Relaxed surfaces of Ni3Ge5AlZn (Immm)

Miller indices refer to the conventional cell with roughly a = 8.0 Å, b = 8.4 Å, c = 8.6 Å. A slab's termination, or an adsorbate's site, needn't be the most stable one. Unless it was free, the lattice is the bulk crystal's, which may come from another functional.

A (112) slab (8 Al, 40 Ge, 24 Ni and 8 Zn atoms), relaxed in PBEsol:
80
Lattice="7.2474 0 0 0.4375 11.6691 0 0 0 27.7919" pbc="T T F"
Ge 4.674 0.334 7.313
Zn 6.453 9.674 7.438
Ge 1.693 10.081 7.935
Ge 1.368 2.083 7.966
Ge 3.405 4.563 8.003
Ge 6.358 6.105 8.002
Al 3.43 7.664 8.068
Ni 4.095 9.993 8.246
Ni 3.781 2.282 8.331
Ni 1.648 6.053 8.327
Ge 2.781 0.289 9.225
Ge 0.557 4.135 9.246
Ge 0.741 8.048 9.227
Ni 5.352 4.106 9.303
Ni 5.546 8.154 9.268
Ni 0.381 0.244 9.407
Ge 5.833 1.767 9.385
Al 5.89 10.568 9.775
Ge 4.738 6.173 10.341
Zn 3.272 3.252 10.481
Zn 3.532 9.083 10.465
Ge 2.249 6.127 10.592
Al 0.877 1.858 11.218
Ge 1.172 10.515 11.284
Ni 6.102 0.379 11.534
Ge 6.327 8.128 11.542
Ge 3.618 0.354 11.571
Ni 1.314 4.209 11.644
Ge 6.187 4.277 11.57
Ni 1.502 8.18 11.654
Ni 2.798 2.319 12.703
Ge 5.227 2.317 12.726
Ge 0.513 6.21 12.733
Ni 3.072 10.038 12.723
Ni 5.309 6.226 12.839
Ge 5.519 10.119 12.808
Al 3.274 4.701 13.01
Ge 3.391 7.685 13.052
Ge 1.93 0.388 13.87
Ge 6.711 0.375 13.922
Zn 0.81 3.262 13.863
Zn 1.021 9.17 13.928
Ge 5.687 4.747 14.74
Al 5.804 7.731 14.782
Ge 3.559 2.314 14.984
Ni 3.769 6.206 14.953
Ni 6.006 2.394 15.068
Ge 1.317 6.222 15.059
Ge 3.851 10.115 15.066
Ni 6.281 10.113 15.089
Ni 0.329 4.252 16.138
Ni 0.517 8.223 16.148
Ge 5.022 0.408 16.221
Ge 2.891 8.155 16.222
Ni 2.538 0.384 16.257
Ge 2.751 4.304 16.25
Ge 0.659 1.917 16.508
Al 0.954 10.574 16.574
Ge 6.83 6.305 17.2
Zn 5.546 3.349 17.327
Zn 5.806 9.18 17.311
Ge 4.34 6.259 17.451
Al 3.188 1.864 18.016
Ni 1.012 0.519 18.385
Ge 3.246 10.665 18.407
Ni 3.532 4.278 18.524
Ge 1.274 8.297 18.546
Ni 3.726 8.326 18.489
Ge 5.86 0.474 18.567
Ge 1.09 4.384 18.565
Ni 4.983 2.439 19.546
Ni 7.43 6.379 19.464
Ni 5.297 10.15 19.46
Al 5.648 4.768 19.723
Ge 2.72 6.327 19.79
Ge 5.673 7.869 19.789
Ge 0.463 10.349 19.826
Ge 0.138 2.351 19.857
Zn 2.625 2.758 20.354
Ge 3.967 0.429 20.479

A (112) slab (8 Al, 40 Ge, 24 Ni and 8 Zn atoms), relaxed in PBEsol with the first 28 atoms held:
80
Lattice="7.2474 0 0 0.4375 11.6691 0 0 0 26.9582" pbc="T T F"
Ge 3.509 4.579 11.338
Al 3.633 7.536 11.348
Ni 1.599 6.055 11.527
Ge 1.39 2.151 11.594
Ge 6.362 6.069 11.647
Ni 4.11 9.925 11.632
Ge 1.7 9.962 11.607
Ni 3.848 2.223 11.652
Ge 2.881 0.243 12.744
Ni 5.395 4.088 12.739
Ge 0.606 4.16 12.797
Ge 0.733 8.018 12.784
Ni 5.571 8.055 12.759
Ni 0.397 0.257 12.864
Al 6.047 10.444 13.043
Ge 5.734 1.733 13.053
Zn 3.336 3.204 13.943
Ge 2.224 6.11 13.934
Ge 4.694 6.131 13.915
Zn 3.582 9.037 13.905
Al 0.871 1.797 14.805
Ge 1.184 10.509 14.796
Ni 6.084 0.315 14.985
Ge 3.6 0.329 15.105
Ni 1.347 4.186 15.09
Ge 6.185 4.223 15.065
Ge 6.312 8.081 15.052
Ni 1.523 8.153 15.11
Ge 7.143 5.983 7.043
Ge 2.596 6.059 7.029
Zn 1.506 8.596 7.198
Zn 1.337 3.451 7.265
Ge 1.465 0.171 7.946
Ge 4.029 4.104 7.904
Ge 4.17 7.909 7.974
Ge 6.148 10.288 8
Al 5.8 1.696 8.088
Ni 3.984 0.137 8.331
Ni 6.401 4.044 8.259
Ni 6.567 7.971 8.291
Ge 3.054 2.127 9.238
Ni 0.632 2.196 9.303
Ge 5.576 6.008 9.31
Ni 0.883 9.809 9.292
Ge 3.332 9.913 9.297
Ni 3.161 6.017 9.457
Al 1.071 4.596 9.64
Ge 1.23 7.443 9.604
Ge 7.111 0.205 10.341
Zn 5.888 3.139 10.486
Zn 6.058 8.964 10.498
Ge 4.62 0.196 10.598
Ni 2.821 2.303 16.166
Ge 5.195 2.29 16.241
Ni 3.094 10.003 16.171
Ge 0.545 6.168 16.298
Ni 5.286 6.166 16.322
Ge 5.498 10.08 16.269
Al 3.23 4.666 16.581
Ge 3.382 7.646 16.556
Ge 1.925 0.362 17.256
Zn 0.841 3.213 17.278
Zn 1.011 9.15 17.29
Ge 6.654 0.364 17.423
Ge 5.589 4.766 18.426
Ni 3.714 6.196 18.382
Ni 6.023 2.384 18.507
Al 5.653 7.71 18.484
Ni 6.286 10.083 18.504
Ge 3.61 2.333 18.567
Ge 3.883 10.109 18.651
Ge 0.966 6.236 18.787
Ni 0.352 4.112 19.404
Ni 0.525 8.37 19.441
Ni 2.527 0.443 19.511
Ge 2.686 4.432 19.611
Ge 2.817 7.984 19.639
Al 1.097 10.632 19.735
Ge 5.057 0.375 19.812
Ge 0.724 1.887 19.821

A (101) slab (4 Al, 20 Ge, 12 Ni and 4 Zn atoms), relaxed in PBEsol with the first 16 atoms held:
40
Lattice="7.2474 0 0 2.3248 6.8644 0 0 0 24.2916" pbc="T T F"
Zn 0.985 0.706 9.925
Ge 8.159 5.851 9.953
Ni 6.172 0.863 11.41
Ge 3.714 0.955 11.397
Ge 2.096 3.212 11.397
Ge 6.874 3.221 11.424
Ge 5.255 5.478 11.424
Ni 2.798 5.569 11.41
Ge 0.811 0.582 12.868
Zn 7.985 5.726 12.896
Ni 2.721 1.952 13.448
Ge 5.206 2.024 13.351
Ge 3.587 4.281 13.351
Ni 5.997 4.3 13.392
Al 7.934 3.141 14.349
Al 5.521 6.507 14.349
Zn 3.554 2.548 7.131
Ge 5.813 4.169 7.074
Ge 6.344 0.966 7.312
Ge 2.95 5.699 7.312
Ni 1.48 1.061 7.606
Ni 7.767 5.57 7.682
Al 8.23 3.269 8.32
Al 5.736 6.747 8.32
Ni 2.952 2.117 9.444
Ge 5.412 2.142 9.394
Ge 3.765 4.439 9.394
Ni 6.251 4.483 9.449
Ni 1.174 0.842 15.216
Ni 7.499 5.378 15.224
Ge 5.978 0.76 15.296
Ge 2.637 5.419 15.296
Ge 3.015 2.162 15.898
Zn 5.645 4.048 15.987
Ni 5.015 1.954 17.045
Ni 3.46 4.123 17.045
Ge 7.397 1.826 17.324
Ge 8.363 4.296 17.288
Ge 4.102 6.421 17.324
Ge 6.752 6.543 17.288

A (211) slab (8 Al, 40 Ge, 24 Ni and 8 Zn atoms), relaxed in PBEsol:
80
Lattice="7.2474 0 0 0.1647 12.0441 0 0 0 27.4076" pbc="T T F"
Ge 0.607 2.627 7.182
Ge 1.847 11.951 7.288
Zn 3.253 4.5 7.926
Ge 0.366 5.988 7.947
Ge 5.067 1.824 8.011
Al 3.25 7.449 7.962
Ge 5.13 10.136 8.008
Ni 2.664 1.977 8.264
Ni 5.16 6.009 8.289
Ni 2.773 9.918 8.314
Ge 5.983 3.969 9.125
Ge 6.09 8.008 9.109
Ni 1.2 3.844 9.227
Ge 3.666 11.989 9.189
Ni 1.281 8.017 9.283
Al 0.608 10.399 9.3
Ni 6.053 11.984 9.253
Zn 0.617 1.33 9.513
Ge 1.827 5.908 10.305
Ge 3.121 2.908 10.355
Ge 3.219 8.957 10.388
Ge 4.33 5.945 10.461
Al 5.485 1.399 11.1
Zn 5.602 10.419 11.097
Ge 0.228 3.931 11.438
Ni 0.329 11.921 11.432
Ni 5.038 3.835 11.526
Ge 0.271 7.881 11.456
Ni 5.109 7.982 11.516
Ge 2.763 11.925 11.482
Ge 1.004 1.864 12.584
Ni 3.488 1.979 12.552
Ni 1.064 5.893 12.623
Ge 5.917 5.905 12.576
Ge 1.095 9.934 12.57
Ni 3.568 9.864 12.565
Al 3 4.421 12.879
Zn 3.049 7.395 12.859
Ge 5.4 2.87 13.716
Ge 5.457 8.929 13.691
Ge 4.275 11.925 13.722
Ge 6.747 11.918 13.686
Zn 0.561 4.404 14.548
Al 0.61 7.378 14.528
Ni 0.042 1.935 14.842
Ge 2.515 1.865 14.838
Ni 2.546 5.906 14.784
Ge 4.941 5.894 14.832
Ge 2.606 9.935 14.824
Ni 7.369 9.82 14.856
Ni 5.749 3.817 15.892
Ni 5.819 7.963 15.882
Ge 1.011 11.918 15.925
Ge 3.339 3.918 15.951
Ge 3.382 7.868 15.97
Ni 3.446 11.922 15.975
Zn 5.256 1.38 16.31
Al 5.373 10.4 16.308
Ge 6.528 5.854 16.947
Ge 0.391 2.842 17.019
Ge 1.783 5.891 17.103
Ge 0.489 8.891 17.053
Zn 2.993 10.469 17.895
Al 3.002 1.4 18.107
Ni 2.329 3.782 18.125
Ni 2.41 7.954 18.18
Ni 4.969 11.859 18.154
Ge 7.356 11.854 18.219
Ge 4.768 3.791 18.299
Ge 4.875 7.83 18.283
Ni 0.837 1.88 19.094
Ni 5.697 5.79 19.119
Ni 0.946 9.822 19.144
Ge 5.727 1.663 19.399
Al 0.36 4.35 19.445
Ge 5.79 9.975 19.396
Ge 3.244 5.811 19.46
Zn 0.357 7.299 19.482
Ge 1.927 11.892 20.12
Ge 3.003 9.171 20.226

A (121) slab (8 Al, 40 Ge, 24 Ni and 8 Zn atoms), relaxed in PBEsol:
80
Lattice="7.2474 0 0 -0.6022 11.7637 0 0 0 27.6897" pbc="T T F"
Ge 2.223 0.444 7.36
Al 0.468 9.75 7.434
Ge 5.612 2.202 7.947
Ge 3.517 4.73 7.949
Ge 5.171 10.233 7.925
Ge 0.576 6.238 8.002
Zn 3.459 7.735 8.017
Ni 2.788 10.143 8.242
Ni 3.198 2.412 8.337
Ni 5.333 6.151 8.326
Ge 4.22 0.38 9.17
Ge 6.413 4.242 9.237
Ge 6.13 8.186 9.214
Ni 6.633 0.324 9.315
Ni 1.634 4.214 9.317
Ni 1.344 8.301 9.26
Ge 1.142 1.884 9.437
Zn 0.922 10.748 9.756
Ge 2.158 6.323 10.332
Al 3.73 3.346 10.443
Al 3.327 9.252 10.393
Ge 4.645 6.255 10.554
Zn 6.099 1.944 11.186
Ge 5.681 10.734 11.221
Ni 0.893 0.481 11.53
Ge 3.358 0.454 11.516
Ge 0.528 8.294 11.513
Ni 5.6 4.341 11.618
Ge 0.723 4.414 11.558
Ni 5.33 8.372 11.625
Ge 1.701 2.444 12.683
Ni 4.128 2.442 12.659
Ge 6.345 6.369 12.691
Ni 3.759 10.202 12.659
Ni 1.526 6.387 12.775
Ge 1.285 10.319 12.758
Zn 3.586 4.865 12.963
Ge 3.412 7.838 13.01
Ge 4.984 0.505 13.824
Al 6.063 3.402 13.804
Ge 0.211 0.503 13.866
Al 5.778 9.369 13.886
Ge 1.181 4.933 14.68
Zn 1.007 7.907 14.727
Ge 3.308 2.453 14.931
Ni 3.067 6.385 14.915
Ni 0.835 2.569 15.031
Ge 5.496 6.402 14.998
Ni 0.465 10.33 15.03
Ge 2.892 10.327 15.006
Ni 6.51 4.399 16.065
Ge 3.87 8.358 16.131
Ni 6.241 8.431 16.072
Ni 4.302 0.527 16.16
Ge 1.838 0.554 16.173
Ge 4.066 4.477 16.177
Ge 6.159 2.038 16.469
Zn 5.741 10.827 16.504
Ge -0.052 6.517 17.136
Al 0.864 9.426 17.247
Al 1.266 3.52 17.296
Ge 2.435 6.448 17.358
Zn 3.671 2.024 17.933
Ge 3.452 10.888 18.252
Ni 5.81 0.684 18.375
Ni 3.249 4.471 18.43
Ni 2.959 8.557 18.373
Ge 0.975 0.628 18.52
Ge 5.711 4.585 18.476
Ge 5.428 8.53 18.453
Ni 1.805 2.628 19.448
Ni 6.508 6.621 19.364
Ni 1.395 10.36 19.353
Zn 1.134 5.036 19.673
Ge 4.017 6.534 19.688
Ge 1.076 8.042 19.741
Ge 6.228 10.57 19.743
Ge 6.669 2.539 19.765
Ge 2.972 0.564 20.33
Al 4.126 3.021 20.256

A (100) slab (6 Al, 30 Ge, 18 Ni and 6 Zn atoms), relaxed in PBEsol:
60
Lattice="8.4469 0 0 0 8.5871 0 0 0 27.4788" pbc="T T F"
Ni 0 0 7.666
Ge 4.223 0 7.737
Ge 1.605 1.571 8.363
Ge 6.842 1.571 8.363
Ge 1.605 7.016 8.363
Ge 6.842 7.016 8.363
Zn 4.223 2.198 9.563
Al 2.109 4.294 9.558
Al 6.338 4.294 9.558
Zn 4.223 6.389 9.563
Ni 2.937 0 9.816
Ni 5.51 0 9.816
Ni 0 3 9.773
Ni 0 5.587 9.773
Ni 4.223 4.294 10.838
Ge 1.376 1.394 11.005
Ge 7.071 1.394 11.005
Ge 1.376 7.193 11.005
Ge 7.071 7.193 11.005
Ge 4.223 0 11.776
Ge 0 4.294 11.771
Ge 2.838 2.897 12.347
Ge 5.609 2.897 12.347
Ge 2.838 5.69 12.347
Ge 5.609 5.69 12.347
Ni 0 0 12.436
Al 2.086 0 13.739
Al 6.361 0 13.739
Ni 4.223 1.372 13.739
Zn 0 2.121 13.739
Ni 1.345 4.294 13.739
Ni 7.102 4.294 13.739
Zn 0 6.466 13.739
Ni 4.223 7.216 13.739
Ni 0 0 15.043
Ge 2.838 2.897 15.131
Ge 5.609 2.897 15.131
Ge 2.838 5.69 15.131
Ge 5.609 5.69 15.131
Ge 4.223 0 15.703
Ge 0 4.294 15.707
Ge 1.376 1.394 16.473
Ge 7.071 1.394 16.473
Ge 1.376 7.193 16.473
Ge 7.071 7.193 16.473
Ni 4.223 4.294 16.641
Ni 2.937 0 17.663
Ni 5.51 0 17.663
Ni 0 3 17.706
Ni 0 5.587 17.706
Zn 4.223 2.198 17.916
Al 2.109 4.294 17.92
Al 6.338 4.294 17.92
Zn 4.223 6.389 17.916
Ge 1.605 1.571 19.116
Ge 6.842 1.571 19.116
Ge 1.605 7.016 19.116
Ge 6.842 7.016 19.116
Ge 4.223 0 19.741
Ni 0 0 19.812

A (110) slab (4 Al, 20 Ge, 12 Ni and 4 Zn atoms), relaxed in PBEsol with the first 16 atoms held:
40
Lattice="7.2474 0 0 -2.1602 6.918 0 0 0 24.1856" pbc="T T F"
Al 3.361 2.858 9.866
Ge 0.976 4.612 9.883
Ge 4.421 0.331 11.342
Ge 6.089 2.599 11.342
Ge 1.951 0.313 11.363
Ni 1.326 2.72 11.352
Ni 2.886 4.842 11.352
Ge 5.37 4.962 11.363
Ge 3.236 2.95 12.822
Al 0.852 4.703 12.839
Ge 0.333 1.503 13.281
Ni -1.086 6.128 13.319
Ge 3.752 6.152 13.281
Ni 5.122 1.563 13.352
Zn 3.063 0.383 14.269
Zn 5.634 3.88 14.269
Ge -1.298 6.284 7.069
Al 5.852 1.026 7.171
Ge 1.454 2.644 7.261
Ge 2.997 4.742 7.261
Ni 3.824 2.517 7.588
Ni 0.601 4.888 7.64
Zn 3.268 0.282 8.224
Zn 5.792 3.714 8.224
Ge 0.494 1.423 9.337
Ge 3.877 6.023 9.337
Ni 5.275 1.45 9.436
Ni -0.903 5.994 9.42
Ni 0.415 5.024 15.148
Ni 3.579 2.698 15.153
Ge 1.16 2.762 15.209
Ge 2.797 4.988 15.209
Ge 5.381 1.372 15.808
Al -1.405 6.362 15.838
Ni 0.174 1.502 16.926
Ni 3.706 6.304 16.926
Ge 2.565 1.675 17.234
Ge -0.322 3.836 17.214
Ge 4.253 3.97 17.234
Ge 1.329 6.082 17.214

A (001) slab (6 Al, 30 Ge, 18 Ni and 6 Zn atoms), relaxed in PBEsol:
60
Lattice="8.0628 0 0 0 8.4469 0 0 0 26.8135" pbc="T T F"
Zn 4.075 1.274 7.307
Ge 6.537 1.69 7.681
Ge 1.628 1.758 7.676
Ge 1.438 6.792 7.768
Ge 6.657 6.793 7.761
Ni 4.038 3.637 8.072
Ge 1.981 4.241 8.84
Ge 6.111 4.221 8.818
Al 4.049 6.213 8.909
Ni 5.325 8.344 9.108
Ni 2.775 8.351 9.1
Ni 0.016 2.882 9.16
Ni 0.008 5.442 9.246
Al 4.054 1.941 9.709
Ge 1.342 1.319 10.403
Ge 6.752 1.322 10.413
Ni 4.042 4.229 10.503
Ge 1.345 7.019 10.473
Ge 6.738 7.003 10.48
Zn 4.045 8.192 11.239
Zn 8.058 4.127 11.287
Ge 2.66 2.783 11.981
Ge 5.424 2.785 11.998
Ge 2.694 5.569 11.957
Ge 5.388 5.562 11.977
Ni 0.016 8.405 12.076
Ni 4.054 1.301 13.37
Al 0.013 2.12 13.403
Ni 1.302 4.187 13.377
Ni 6.762 4.18 13.401
Al 0.002 6.242 13.395
Ni 4.049 7.06 13.392
Ge 2.07 8.428 13.366
Ge 6.032 8.422 13.38
Ni 0.025 8.413 14.698
Ge 2.695 2.805 14.773
Ge 5.375 2.801 14.84
Ge 2.683 5.57 14.771
Ge 5.379 5.564 14.817
Zn 8.038 4.16 15.503
Zn 4.064 8.388 15.511
Ge 1.401 1.37 16.311
Ge 6.778 1.36 16.295
Ni 4.004 4.197 16.257
Ge 1.372 7.015 16.277
Ge 6.767 7 16.283
Ni 0.064 2.861 17.6
Ni 0.046 5.488 17.579
Ni 2.788 8.4 17.582
Ni 5.368 8.4 17.598
Al 4.097 2.003 17.668
Ge 1.996 4.203 17.759
Al 4.082 6.357 17.795
Ge 6.242 4.175 18.133
Ni 4.077 4.143 18.691
Ge 6.603 1.491 19.037
Ge 1.541 6.812 19.004
Ge 6.658 6.862 18.996
Ge 1.173 1.106 19.065
Zn 2.741 2.764 19.988
